Relaxed surfaces of In5Se8 (P-42m)

Miller indices refer to the conventional cell with roughly a = 5.8 Å, c = 11.5 Å. A slab's termination, or an adsorbate's site, needn't be the most stable one. Unless it was free, the lattice is the bulk crystal's, which may come from another functional.

A (001) slab (In5Se8, net moment 0.8 μB), relaxed in r2SCAN+rVV10:
13
Lattice="5.6747 0 0 0 5.6747 0 0 0 23.6333" pbc="T T F"
Se 1.407 1.407 7.17
Se 4.268 4.268 7.17
In 2.837 0 8.737
In 0 2.837 8.737
Se 4.108 1.567 10.455
Se 1.567 4.108 10.455
In 0 0 11.817
Se 1.567 1.567 13.178
Se 4.108 4.108 13.178
In 2.837 0 14.897
In 0 2.837 14.897
Se 4.268 1.407 16.463
Se 1.407 4.268 16.463
